Relaxed crystal structures

GaGeSbO6 (P42nm), relaxed in r2SCAN:
{"group": "P4_2nm", "cell": {"a": 4.538, "c": 8.95}, "sites": [["Ge", "2a", 0, 0, 0], ["Ga", "2a", 0, 0, 0.3322], ["Sb", "2a", 0, 0, 0.6653], ["O", "4c", 0.2982, 0.2982, 0.9989], ["O", "4c", 0.308, 0.308, 0.3385], ["O", "4c", 0.3099, 0.3099, 0.6608]]}

PbGaSbO6 (P42nm), relaxed in r2SCAN:
{"group": "P4_2nm", "cell": {"a": 4.734, "c": 9.464}, "sites": [["Pb", "2a", 0, 0, 0], ["Ga", "2a", 0, 0, 0.3316], ["Sb", "2a", 0, 0, 0.6662], ["O", "4c", 0.3196, 0.3196, -0.0009], ["O", "4c", 0.2984, 0.2984, 0.3208], ["O", "4c", 0.2985, 0.2985, 0.6768]]}

PbGa4Ge3Sb4O24 (Pmm2), relaxed in r2SCAN:
{"group": "Pmm2", "cell": {"a": 6.504, "b": 6.473, "c": 9.094}, "sites": [["Pb", "1a", 0, 0, -0.0012], ["Ga", "1a", 0, 0, 0.3384], ["Sb", "1a", 0, 0, 0.6569], ["Ge", "1d", 0.5, 0.5, 0.0006], ["Ga", "1d", 0.5, 0.5, 0.3338], ["Sb", "1d", 0.5, 0.5, 0.6643], ["Ge", "1b", 0, 0.5, 0.4999], ["Ga", "1b", 0, 0.5, 0.8274], ["Sb", "1b", 0, 0.5, 0.1715], ["Ge", "1c", 0.5, 0, 0.501], ["Ga", "1c", 0.5, 0, 0.8282], ["Sb", "1c", 0.5, 0, 0.1706], ["O", "2e", 0.317, 0, -0.001], ["O", "2e", 0.3098, 0, 0.3405], ["O", "2e", 0.3104, 0, 0.659], ["O", "2f", 0.1977, 0.5, 0.001], ["O", "2f", 0.1928, 0.5, 0.3422], ["O", "2f", 0.1917, 0.5, 0.657], ["O", "2g", 0, 0.2015, 0.497], ["O", "2g", 0, 0.2033, 0.8164], ["O", "2g", 0, 0.1997, 0.1817], ["O", "2h", 0.5, 0.2982, 0.4996], ["O", "2h", 0.5, 0.31, 0.8379], ["O", "2h", 0.5, 0.3107, 0.162]]}
